Relaxed surfaces of MgHgCd2S4 (I-42m)

Miller indices refer to the conventional cell with roughly a = 5.9 Å, c = 11.8 Å. A slab's termination, or an adsorbate's site, needn't be the most stable one. Unless it was free, the lattice is the bulk crystal's, which may come from another functional.

A (110) slab (6 Cd, 3 Hg, 3 Mg and 12 S atoms), relaxed in r2SCAN+rVV10 with the first 8 atoms held:
24
Lattice="7.1211 0 0 -2.3978 6.7053 0 0 0 24.7073" pbc="T T F"
Hg 0 0 11.291
S 0.056 2.561 11.291
Mg 2.362 3.353 11.291
S 2.331 5.791 11.291
Cd 3.561 0 13.341
S 3.53 2.53 13.266
Cd -1.199 3.353 13.341
S -1.23 5.882 13.416
S -0.116 2.455 7.048
S 2.372 5.987 7.048
Mg 6.912 0.147 7.608
Hg 1.944 3.647 7.603
Cd 3.621 0.021 9.174
Cd 5.922 3.289 9.174
S -1.162 5.835 9.202
S 3.517 2.539 9.317
S 0.018 2.437 15.371
S 2.435 5.868 15.371
Mg -2.39 6.7 15.449
Hg 2.472 3.275 15.519
Cd 3.266 0.196 16.994
Cd 5.638 3.564 16.994
S -1.331 5.954 17.498
S 3.501 2.55 17.692

A (102) slab (10 Cd, 5 Hg, 5 Mg and 20 S atoms), relaxed in r2SCAN+rVV10:
40
Lattice="5.7996 0 0 0 16.4351 0 0 0 22.7099" pbc="T T F"
S 1.414 4.15 7.025
S 1.484 8.271 7.038
S 1.488 12.244 7.141
S 1.351 16.375 7.17
Mg 2.661 10.251 7.641
Hg 2.498 2.046 7.688
Cd 2.633 6.182 7.67
Cd 2.607 14.344 7.729
Cd 0.083 4.128 9.174
Hg 0.257 8.23 9.228
Cd 0.115 12.282 9.245
Mg 0.066 16.433 9.231
S 4.489 2.012 9.267
S 4.401 10.244 9.287
S 4.511 14.405 9.319
S 4.427 6.194 9.372
S 1.457 0.05 11.276
Cd 3.005 2.078 11.314
S 1.572 4.185 11.276
Mg 3.015 6.171 11.355
S 1.572 8.157 11.434
Cd 3.005 10.264 11.396
S 1.457 12.292 11.434
Hg 2.938 14.389 11.355
S 4.427 6.148 13.337
S 4.401 2.098 13.423
S 4.489 10.33 13.443
S 4.511 14.372 13.391
Cd 0.115 0.06 13.465
Hg 0.257 4.112 13.482
Cd 0.083 8.214 13.536
Mg 0.066 12.345 13.479
Cd 2.633 6.16 15.04
Hg 2.498 10.296 15.022
Cd 2.607 14.433 14.981
Mg 2.661 2.091 15.069
S 1.351 12.403 15.54
S 1.488 0.098 15.569
S 1.484 4.071 15.672
S 1.414 8.192 15.685

A (101) slab (12 Cd, 6 Hg, 6 Mg and 24 S atoms), relaxed in r2SCAN+rVV10:
48
Lattice="5.7996 0 0 0 13.0079 0 0 0 29.9538" pbc="T T F"
S 1.001 9.584 7.58
S 4.205 3.199 7.807
Hg 0.089 4.715 8.329
Cd 2.739 8.642 8.772
Cd 5.412 1.262 8.921
S 4.211 12.189 8.947
S 1.801 5.971 9.302
Mg 0.014 10.455 9.532
Mg 2.98 3.882 9.848
S 1.529 1.981 10.37
S 4.471 8.542 10.48
Cd 2.928 12.87 10.954
Cd 0.104 6.571 11.172
S 1.343 11.02 11.597
S 4.429 4.554 11.689
Hg 2.947 9.222 12.425
Hg 0.084 2.539 12.45
S 4.285 0.639 12.994
S 1.476 7.213 13.173
Cd 0.006 11.712 13.617
Cd 2.984 5.246 13.658
S 1.585 3.248 14.36
S 4.424 9.749 14.435
Mg 2.949 1.306 14.921
Mg 0.049 7.863 15.033
S 1.524 12.427 15.519
S 4.484 5.921 15.593
Cd 0.084 3.922 16.295
Cd 2.905 10.465 16.337
S 4.376 1.956 16.781
S 1.385 8.53 16.959
Hg 2.983 6.63 17.504
Hg 0.048 12.955 17.528
S 1.53 4.615 18.265
S 4.243 11.157 18.357
Cd 3.003 2.598 18.782
Cd 0.029 9.307 18.999
S 1.571 0.627 19.473
S 4.428 7.188 19.584
Mg 0.081 5.286 20.106
Mg 2.914 11.722 20.422
S 4.701 3.198 20.652
Cd 2.512 7.907 21.033
S 1.311 9.988 21.007
Cd 5.639 0.527 21.182
Hg 2.988 4.454 21.625
S 1.305 5.97 22.147
S 3.901 12.593 22.374

A (001) slab (6 Cd, 3 Hg, 3 Mg and 12 S atoms), relaxed in r2SCAN+rVV10:
24
Lattice="5.7996 0 0 0 5.7996 0 0 0 31.8453" pbc="T T F"
Cd 0 2.9 8.387
S 4.225 1.195 8.614
S 1.575 4.604 8.614
Mg 0 0 10.097
Hg 2.9 2.9 10.053
S 1.379 1.422 11.528
S 4.42 4.377 11.528
Cd 2.9 0 12.974
Cd 0 2.9 13.047
S 4.284 1.49 14.493
S 1.515 4.309 14.493
Hg 0 0 15.923
Mg 2.9 2.9 15.923
S 1.515 1.49 17.352
S 4.284 4.309 17.352
Cd 0 2.9 18.798
Cd 2.9 0 18.871
S 4.42 1.422 20.317
S 1.379 4.377 20.317
Mg 0 0 21.749
Hg 2.9 2.9 21.792
S 1.575 1.195 23.231
S 4.225 4.604 23.231
Cd 0 2.9 23.459
